Relaxed crystal structures

CaMgTe2 (P-3m1), relaxed in r2SCAN+rVV10:
{"group": "P-3m1", "cell": {"a": 4.306, "c": 7.219}, "sites": [["Ca", "1a", 0, 0, 0], ["Mg", "1b", 0, 0, 0.5], ["Te", "2d", "1/3", "2/3", 0.27]]}

CaMg2Te3 (P63/mmc), relaxed in r2SCAN+rVV10:
{"group": "P6_3/mmc", "cell": {"a": 4.29, "c": 21.052}, "sites": [["Ca", "2a", 0, 0, 0], ["Mg", "4f", "1/3", "2/3", 0.1693], ["Te", "2b", 0, 0, 0.25], ["Te", "4f", "1/3", "2/3", 0.5917]]}

CaMg3Te4 (R-3m), relaxed in r2SCAN+rVV10:
{"group": "R-3m", "cell": {"a": 4.264, "c": 41.845}, "sites": [["Ca", "3a", 0, 0, 0], ["Mg", "3b", 0, 0, 0.5], ["Mg", "6c", 0, 0, 0.4189], ["Te", "6c", 0, 0, 0.287], ["Te", "6c", 0, 0, 0.1263]]}

CaMg2Te3 (P63/mmc), relaxed in r2SCAN:
{"group": "P6_3/mmc", "cell": {"a": 4.306, "c": 21.123}, "sites": [["Ca", "2a", 0, 0, 0], ["Mg", "4f", "1/3", "2/3", 0.1693], ["Te", "2b", 0, 0, 0.25], ["Te", "4f", "1/3", "2/3", 0.5918]]}

CaMg2Te3 (Pnnm), relaxed in r2SCAN+rVV10:
{"group": "Pnnm", "cell": {"a": 7.895, "b": 22.088, "c": 4.511}, "sites": [["Ca", "2a", 0, 0, 0], ["Ca", "2c", 0, 0.5, 0], ["Mg", "4g", 0.6665, 0.129, 0], ["Mg", "4g", 0.2705, 0.2066, 0], ["Te", "4g", 0.3345, 0.0821, 0], ["Te", "4g", 0.3341, 0.4172, 0], ["Te", "4g", 0.6043, 0.2519, 0]]}
